Relaxed structures from a DFT study of an O vacancy near the interface of SiO2 on Si0.5Ge0.5(001) strained to Si

They can include metastable forms and reference structures, such as a clean host or a free molecule. Learned potentials proposed many of the starting structures, and made any amorphous part.

A periodic cell (Ge44H6O68Si89), relaxed in HSE06:
207
Lattice="10.8886 0 0 0 10.8886 0 0.5626 0.159 30.5215" pbc="T T T"
H 2.044 2.49 0.03
O 2.872 8.166 0.114
O 8.374 2.684 0.246
Si 4.439 4.137 0.624
Si 1.704 7.087 0.558
Si 9.188 9.246 0.649
Si 3.915 9.352 0.6
Si 1.299 1.422 0.688
Si 7.535 7.451 0.688
Si 7.279 1.559 0.763
Si 9.421 3.809 0.858
Si 2.809 5.394 1.836
Si 2.737 0.022 1.936
Si 8.289 5.564 1.947
Ge 0.14 8.274 1.9
Ge 5.625 8.268 1.903
Ge 5.729 2.81 2.069
Si 8.282 10.851 2.116
Ge 0.047 2.666 2.235
Ge 4.175 1.4 3.32
Ge 4.211 6.781 3.267
Si 1.528 4.117 3.386
Ge 9.7 6.843 3.381
Si 1.478 9.577 3.399
Si 7.028 4.206 3.457
Si 6.873 9.576 3.463
Ge 9.586 1.279 3.596
Si 2.875 8.198 4.703
Ge 5.507 0.033 4.837
Si 2.875 2.787 4.771
Ge 0.16 5.444 4.819
Ge 5.547 5.46 4.814
Si 8.296 8.22 4.773
Si 8.302 2.805 4.859
Ge 0.14 10.816 4.924
Ge 1.543 1.401 6.211
Ge 6.934 1.421 6.229
Si 4.183 4.104 6.218
Si 9.663 4.103 6.24
Ge 1.563 6.849 6.189
Ge 6.97 6.845 6.206
Si 4.145 9.527 6.194
Si 9.597 9.501 6.263
Ge 0.151 2.766 7.648
Ge 5.564 2.794 7.648
Si 2.856 5.443 7.619
Si 8.293 5.427 7.606
Ge 5.568 8.233 7.615
Ge 11.028 8.187 7.628
Si 2.833 10.866 7.61
Si 8.27 10.889 7.621
Ge 4.169 1.37 9.006
Ge 9.62 1.369 9.046
Si 1.542 4.1 9.039
Si 6.977 4.111 9.044
Ge 4.194 6.825 9.042
Ge 9.642 6.781 9.021
Si 1.502 9.545 9.032
Si 6.941 9.567 9.038
Si 2.876 2.76 10.433
Ge 11.026 5.396 10.444
Si 2.842 8.223 10.437
Si 8.291 8.187 10.38
Ge 5.544 10.905 10.439
Si 8.291 2.768 10.459
Ge 5.593 5.431 10.455
Ge 11.011 10.858 10.458
Ge 1.551 1.367 11.839
Ge 1.533 6.792 11.84
Si 9.588 9.492 11.805
Si 4.157 9.582 11.843
Ge 6.906 1.413 11.872
Si 4.213 4.081 11.853
Si 9.651 4.076 11.869
Ge 6.998 6.827 11.853
Ge 11.057 2.735 13.248
Si 2.906 5.42 13.244
Ge 10.95 8.131 13.206
Ge 5.571 8.251 13.186
Si 8.212 10.806 13.167
Si 8.329 5.423 13.27
Si 2.854 10.895 13.31
Ge 5.545 2.801 13.367
Ge 9.603 1.25 14.493
Si 1.586 4.076 14.634
Ge 4.263 6.854 14.621
Si 1.459 9.453 14.558
Si 7.01 4.154 14.729
Ge 9.627 6.783 14.748
Si 6.901 9.537 14.661
Ge 4.157 1.393 14.821
Si 8.362 2.658 15.944
Si 10.922 10.716 15.86
Si 2.804 8.172 15.971
Ge 11.121 5.383 16.064
Ge 5.808 5.707 16.119
Si 8.234 8.221 16.075
Si 2.998 2.991 16.213
Ge 5.606 10.878 16.172
O 1.051 0.858 16.62
Si 10.065 3.608 17.218
Si 9.414 9.736 17.346
Si 7.308 1.163 17.402
Si 4.22 4.588 17.351
Si 1.823 6.571 17.375
Si 3.986 9.59 17.382
Si 0.779 2.002 17.732
O 2.269 2.655 17.697
Ge 6.935 7.164 17.792
O 3.06 5.628 17.891
O 8.406 10.926 17.888
H 3.068 10.547 18.057
O 5.007 3.961 18.63
H 9.623 4.024 18.56
O 6.8 2.003 18.704
O 1.095 7.192 18.688
O 9.98 8.934 18.661
Si 5.345 8.543 18.928
O 11.195 1.251 19.082
Si 6.309 3.385 19.384
O 7.534 4.455 19.427
Si 10.629 7.655 19.423
O 9.592 6.399 19.468
Si 8.018 5.997 19.672
O 5.959 9.823 19.775
O 4.774 7.515 20.08
Si 10.932 1.242 20.671
O 5.839 3.073 20.881
O 11.051 8.135 20.905
O 9.35 1.191 21.066
O 0.696 2.594 21.227
O 4.663 0.749 21.323
O 7.781 6.265 21.269
Si 5.671 10.381 21.273
O 0.705 10.764 21.254
O 3.28 2.933 21.585
Si 4.61 7.637 21.692
Si 4.739 2.303 21.771
Si 10.934 9.419 21.875
O 7.06 10.899 21.892
O 1.629 4.944 21.966
Si 1.807 3.325 22.129
O 3.091 7.235 22.06
O 4.988 9.163 22.105
O 9.355 9.69 22.123
Si 8.618 0.238 22.165
O 5.575 6.634 22.502
Si 7.063 6.05 22.711
Si 2.368 6.05 22.886
O 7.024 4.493 23.176
O 5.27 2.469 23.292
O 0.764 9.121 23.278
O 8.796 0.892 23.626
O 1.533 2.8 23.626
O 3.495 5.215 23.689
O 7.77 6.883 23.905
O 1.372 6.683 23.978
Si 6.251 3.437 24.141
H 1.991 3.197 24.372
Si 0.676 8.049 24.477
O 10.05 7.7 24.832
O 7.255 2.495 24.992
Si 8.134 1.135 25.072
O 5.367 4.294 25.195
Si 3.946 5.049 25.218
Si 8.623 7.13 25.257
O 7.223 10.724 25.456
O 1.382 8.661 25.772
O 2.78 4.109 25.863
O 4.05 6.497 25.913
O 8.786 5.711 26.047
O 9.333 1.317 26.151
O 7.955 8.264 26.216
O 5.448 8.785 26.228
H 2.921 10.602 26.302
Si 6.904 9.479 26.45
O 0.815 2.553 26.785
Si 2.174 9.493 26.905
Si 4.541 7.642 26.951
Si 2.082 3.476 27.179
Si 10.217 2.055 27.299
Si 9.024 5.073 27.522
O 3.246 8.422 27.548
O 9.427 3.489 27.579
O 3.192 2.568 27.915
O 5.311 4.174 27.917
O 1.103 10.118 27.96
O 6.946 10.116 27.95
O 1.671 4.705 28.13
O 5.439 6.845 28.055
O 5.495 1.46 28.198
O 10.226 5.946 28.205
O 7.643 5.301 28.334
Si 4.666 2.809 28.518
Si 6.062 5.451 28.601
Si 11.004 0.185 28.855
Si 6.205 0.228 28.986
Si 0.629 5.488 29.073
O 9.983 10.058 29.652
O 1.44 6.707 29.758
H 7.777 7.332 29.792
O 5.098 10.263 29.804
O 0.994 0.859 30.031
O 7.279 0.91 29.978
O 4.593 3.081 30.109
O 10.965 4.463 30.18
O 5.799 5.39 30.205

A periodic cell (Ge88H12O137Si178, charge +2), relaxed in HSE06:
415
Lattice="10.8886 10.8886 0 -10.8886 10.8886 0 0.5626 0.159 30.5215" pbc="T T T"
O -8.017 8.148 0.145
O 2.985 7.943 0.215
O -2.486 13.515 0.218
O -2.536 2.637 0.277
Si 1.726 6.953 0.649
Si -6.949 9.312 0.636
Si -6.468 15.018 0.636
Si 1.696 17.98 0.611
Si 3.997 9.163 0.661
Si -9.561 12.085 0.706
Si 4.293 15.001 0.687
Si -3.348 7.314 0.768
Si -1.654 9.037 0.825
Si -3.583 12.395 0.754
Si 7.257 12.4 0.771
Si -1.476 14.691 0.766
Si -3.369 18.226 0.79
Si -1.748 19.999 0.759
Si -1.445 3.73 0.858
Si 1.269 12.011 0.954
Si 2.83 5.31 1.931
Ge -5.234 8.224 1.925
Si 2.814 16.337 1.931
Si -2.569 5.453 2.012
Ge 5.66 8.161 2.025
Si 2.868 10.735 2.046
Si -8.074 10.852 2.021
Ge -5.149 13.646 2.039
Ge 5.675 13.641 2.038
Si -2.569 16.368 2.008
Ge 0.134 19.125 1.972
Ge 0.182 8.112 2.054
Si -2.561 10.794 2.1
Si 8.269 10.807 2.135
Ge 0.145 13.663 2.14
Ge 0.114 2.582 2.18
Ge -6.644 6.796 3.336
Si 1.539 4.011 3.423
Ge 4.216 6.707 3.351
Si -9.392 9.538 3.445
Ge 4.214 12.24 3.388
Ge -6.659 12.254 3.365
Ge -1.16 17.669 3.434
Si -3.896 4.124 3.458
Ge -1.183 6.715 3.487
Si -3.972 9.535 3.475
Si 1.493 9.473 3.492
Si 6.898 9.533 3.517
Ge -1.204 12.143 3.514
Si -3.859 15.017 3.463
Si 1.584 15.013 3.45
Ge 9.619 12.132 3.575
Si 2.908 8.125 4.796
Si -7.999 8.181 4.766
Si -2.574 8.168 4.808
Si -7.988 13.611 4.819
Si -2.527 13.649 4.834
Si 2.891 13.627 4.818
Ge 5.572 16.313 4.836
Si -2.57 19.058 4.818
Si -2.583 2.746 4.855
Ge 0.192 5.335 4.881
Ge 0.174 10.804 4.934
Ge -5.325 10.881 4.859
Ge 5.54 10.868 4.897
Ge -5.304 16.282 4.856
Ge 0.181 16.295 4.881
Ge 0.149 21.678 4.94
Ge -3.905 6.804 6.24
Ge 1.574 6.771 6.241
Si -6.712 9.514 6.222
Si 4.169 9.488 6.246
Ge -9.334 12.236 6.247
Ge -3.887 12.26 6.23
Si -6.682 14.946 6.247
Si 4.207 14.968 6.24
Ge -3.9 17.686 6.242
Ge 1.594 17.701 6.237
Si -1.231 4.033 6.267
Si -1.269 9.478 6.267
Ge 1.56 12.252 6.256
Ge 6.967 12.265 6.264
Si -1.209 14.948 6.262
Si -1.266 20.358 6.286
Si -2.571 5.391 7.631
Ge -5.309 8.202 7.636
Ge 0.156 8.156 7.637
Si -8.026 10.837 7.645
Ge -5.276 13.641 7.648
Si -2.568 16.279 7.636
Ge 0.157 2.716 7.674
Si 2.893 5.395 7.666
Ge 5.588 8.19 7.651
Si 2.858 10.833 7.651
Si 8.3 10.848 7.657
Si -2.579 10.853 7.652
Ge 0.161 13.621 7.678
Ge 5.588 13.653 7.662
Si 2.887 16.297 7.658
Ge 0.159 19.047 7.654
Ge -1.232 6.763 9.036
Si -3.931 9.536 9.049
Si 1.517 9.509 9.047
Ge -6.685 12.24 9.018
Ge 4.189 12.244 9.027
Ge -1.226 17.647 9.044
Si 1.552 4.059 9.054
Ge 4.212 6.797 9.079
Si 6.959 9.532 9.059
Ge -1.249 12.232 9.08
Ge 9.637 12.224 9.082
Si -3.89 14.966 9.059
Si 1.557 14.958 9.057
Si 6.993 14.972 9.058
Ge 4.213 17.695 9.072
Si 1.526 20.401 9.05
Si -2.586 8.164 10.399
Si -7.992 13.624 10.448
Si -2.583 19.048 10.405
Ge 0.162 5.38 10.451
Si 2.854 8.2 10.464
Ge 0.151 10.833 10.475
Ge -5.318 10.885 10.452
Ge 5.567 10.887 10.451
Si -2.582 13.637 10.486
Si 2.89 13.627 10.455
Si 8.304 13.637 10.48
Ge -5.265 16.295 10.474
Ge 0.162 16.266 10.461
Ge 5.621 16.302 10.471
Si 2.855 19.088 10.466
Ge 0.153 21.719 10.476
Si -1.287 9.481 11.81
Si 9.606 9.479 11.813
Si 4.168 9.576 11.849
Si -1.223 4.07 11.872
Ge -3.874 6.809 11.872
Ge 1.546 6.771 11.859
Si -6.718 9.574 11.85
Ge -9.316 12.233 11.852
Ge 1.568 12.234 11.856
Ge -3.968 12.285 11.89
Ge 6.917 12.288 11.885
Si -6.66 14.957 11.859
Si -1.222 14.957 11.881
Si 4.228 14.962 11.857
Ge -3.873 17.694 11.876
Ge 1.548 17.66 11.864
Ge 0.18 2.723 13.246
Ge 0.07 8.12 13.21
Ge -5.308 8.243 13.191
Ge 5.58 8.245 13.19
Si -2.653 10.799 13.179
Si 8.233 10.8 13.17
Ge 0.071 19.006 13.215
Si -2.537 5.413 13.285
Si 2.924 5.403 13.257
Si -8.014 10.885 13.326
Si 2.874 10.886 13.326
Ge 0.181 13.61 13.255
Si -2.536 16.302 13.291
Si 2.925 16.292 13.261
Ge -5.333 13.682 13.377
Ge 5.554 13.686 13.372
Ge -1.273 12.138 14.505
Ge 9.609 12.141 14.495
Si 1.594 4.062 14.635
Ge 4.265 6.856 14.62
Si 1.464 9.449 14.551
Si 1.595 14.952 14.641
Ge 4.266 17.744 14.624
Si 1.465 20.338 14.552
Si -3.977 9.538 14.655
Si 6.913 9.543 14.652
Si -3.868 15.037 14.732
Si 7.02 15.037 14.729
Ge -1.247 6.784 14.757
Ge -6.72 12.285 14.829
Ge 4.167 12.291 14.827
Ge -1.249 17.675 14.763
Si 0.055 10.722 15.864
Si 10.943 10.733 15.854
Si 8.373 13.551 15.949
Si 2.803 8.175 15.966
Si -2.513 13.549 15.952
Si 2.805 19.064 15.968
Ge 0.253 5.384 16.063
Ge -5.069 5.716 16.111
Ge 5.823 5.724 16.108
Si -2.638 8.237 16.07
Si 8.256 8.252 16.073
Ge 0.253 16.275 16.067
Si 3.01 2.996 16.215
Ge -5.263 10.883 16.17
Ge 5.628 10.893 16.165
Si 3.011 13.886 16.223
O 1.085 0.904 16.555
O 1.081 11.763 16.599
Si -0.814 3.623 17.218
Si -0.807 14.507 17.219
Si 4.233 4.608 17.338
Si 3.98 9.622 17.342
Si -1.458 9.75 17.349
Si 4.23 15.498 17.35
Si 1.834 6.577 17.376
Si -6.905 9.609 17.358
Si 9.435 9.771 17.353
Si -3.566 12.058 17.406
Si 7.316 12.071 17.414
Si 1.832 17.471 17.378
Si 0.797 2.02 17.694
O 2.289 2.667 17.704
Si 0.798 12.904 17.712
O 2.291 13.55 17.712
Ge -3.948 7.184 17.769
Ge 6.934 7.204 17.765
O 3.074 5.639 17.892
O -2.466 10.937 17.897
O 8.416 10.949 17.898
O 3.071 16.533 17.898
H -7.816 10.569 18.038
H 3.067 10.581 18.021
H -1.259 4.025 18.564
O -5.862 14.86 18.608
H -1.23 14.91 18.571
O 5.015 14.872 18.63
O 1.103 7.198 18.69
O -0.898 8.948 18.666
O -4.063 12.909 18.708
O 6.813 12.921 18.714
O 1.108 18.105 18.689
O -0.892 19.859 18.669
Si -5.546 8.563 18.891
Si 5.323 8.578 18.881
O 0.304 1.226 19.014
O 0.311 12.15 19.058
Si -0.254 7.661 19.416
Si -4.547 14.31 19.353
Si 6.314 14.303 19.389
O -3.326 15.383 19.385
Si -0.244 18.576 19.421
O -3.356 4.491 19.46
O -1.293 6.409 19.463
O -1.285 17.323 19.46
Si -2.878 6.042 19.648
Si -2.865 16.934 19.62
O -4.948 9.862 19.728
O 5.92 9.862 19.735
O 4.719 7.557 20.022
O -6.112 7.546 20.057
Si 0.052 1.258 20.601
Si 0.018 12.147 20.634
O 0.158 8.144 20.905
O -5.011 14.036 20.863
O 5.815 13.997 20.881
O 0.176 19.058 20.907
O -1.57 12.095 21.015
O 9.362 12.079 21.005
O 0.692 2.63 21.125
O -3.148 6.4 21.225
Si -5.27 10.441 21.206
Si 5.671 10.396 21.245
O -10.14 10.809 21.204
O 0.677 10.791 21.236
O -6.236 11.727 21.249
O 0.644 13.502 21.222
O -3.146 17.229 21.208
O 4.689 11.669 21.364
O 3.276 3.024 21.488
Si 4.55 7.68 21.627
O 3.243 13.805 21.617
Si -6.318 7.714 21.654
Si -6.16 13.279 21.695
Si 0.023 9.441 21.847
O 7.094 10.843 21.834
Si 4.731 13.228 21.781
O 1.591 4.99 21.877
O -3.875 10.915 21.856
O 1.612 15.858 21.899
Si 0.113 20.361 21.857
Si 1.791 3.373 22.028
O 3.026 7.302 22.002
O -6.003 9.259 22.042
O 3.059 18.158 22.002
O 4.964 9.186 22.068
O -1.562 9.707 22.085
Si -2.314 11.131 22.087
Si 8.634 11.149 22.122
Si 1.766 14.242 22.095
O 9.438 9.75 22.186
O 5.497 6.648 22.423
O -5.335 6.778 22.523
Si -3.875 17.054 22.638
Si -3.845 6.185 22.671
Si 2.312 6.096 22.802
Si 2.343 16.968 22.816
O -3.904 4.624 23.099
O -5.657 13.461 23.23
O -3.861 15.517 23.186
O 0.916 20.076 23.225
O 0.731 9.179 23.264
O 5.256 13.457 23.301
O 1.528 2.837 23.526
O 3.449 5.283 23.619
O -2.164 11.796 23.565
O 8.724 11.879 23.553
O 1.447 13.797 23.627
O 3.476 16.133 23.623
O -3.208 18.003 23.777
O 1.293 6.7 23.893
O -3.109 6.985 23.875
O 1.352 17.586 23.927
Si -4.695 14.442 24.073
Si 6.247 14.467 24.089
H 1.962 3.252 24.275
H 2.068 14.094 24.296
Si 0.663 8.077 24.431
Si 0.715 18.994 24.396
O -0.846 18.734 24.616
O -0.841 7.784 24.865
Si -2.902 12.07 24.948
O -3.686 13.471 24.912
O 7.304 13.599 24.933
Si 8.086 12.19 24.988
Si 3.9 5.138 25.145
Si 3.946 16.021 25.146
Si -2.318 18.359 25.067
Si -2.285 7.231 25.24
O -5.572 15.257 25.156
O 5.382 15.313 25.175
O 7.041 11.009 25.415
O -3.754 10.809 25.462
O 1.449 8.643 25.706
O 2.731 4.231 25.81
O 4.053 6.584 25.834
O 2.812 15.046 25.822
O 3.997 17.46 25.848
O 1.362 19.514 25.763
O 8.025 8.669 26.002
O 9.313 12.331 26.03
O -1.62 12.378 26.009
O -2.259 17.028 26
O -2.163 5.842 26.074
O -2.949 8.382 26.181
O 5.481 8.827 26.151
H 2.953 10.628 26.158
O -5.472 8.797 26.272
Si 6.837 9.706 26.353
H -8.059 10.594 26.385
Si -4.039 9.534 26.455
Si -0.814 13.597 26.541
O 0.745 13.581 26.613
O 0.773 2.665 26.667
Si 2.255 9.504 26.789
Si 4.58 7.689 26.886
Si -8.761 9.43 26.935
Si -6.383 7.633 26.957
Si -0.724 2.229 27.146
Si 2.031 3.573 27.107
Si 2.044 14.505 27.111
O -1.552 14.829 27.114
Si -1.967 16.411 27.433
O -1.509 3.61 27.497
Si -1.939 5.175 27.531
O 3.313 8.487 27.508
O -7.676 8.381 27.576
O -7.737 13.553 27.832
O 1.21 10.13 27.881
O -3.981 10.177 27.941
O 6.84 10.254 27.881
O 2.972 13.506 27.938
O -5.543 15.066 27.926
O -5.545 6.762 28.049
O 5.415 6.873 28.018
O 5.191 14.96 28.012
O 1.506 15.737 27.965
O 1.058 20.819 28.041
O 1.586 4.78 28.071
O -0.712 17.106 28.179
O -3.347 5.282 28.324
O -0.751 6.015 28.286
O -5.481 12.37 28.263
O -3.275 16.336 28.34
O 10.352 12.067 28.372
O 5.194 12.296 28.44
Si -6.293 13.744 28.517
Si 5.966 16.266 28.625
Si -4.873 16.381 28.61
Si 4.418 13.685 28.652
Si -4.731 11.135 29.009
Si 6.11 11.096 29.045
Si 0.547 16.499 29.022
Si 0.566 5.495 29.09
Si 11.015 10.756 29.07
Si 0.916 10.158 29.461
O 9.905 9.749 29.703
O 1.418 6.655 29.84
O -0.591 9.699 29.828
O -5.795 10.242 29.835
O 1.438 17.577 29.805
H -3.065 7.232 29.856
O 5.141 10.086 29.861
H -3.149 18.167 29.892
O -3.61 11.792 29.96
O 7.213 11.792 29.983
O -0.085 15.379 29.986
O 0.035 4.404 30.138
H 1.894 9.342 30.15
O 1.145 11.681 30.091
O -6.455 14.049 30.097
H 2.497 2.249 30.245
O 5.764 5.399 30.209
O 4.116 14.035 30.214
O 5.706 16.177 30.226
O -9.915 11.198 30.367
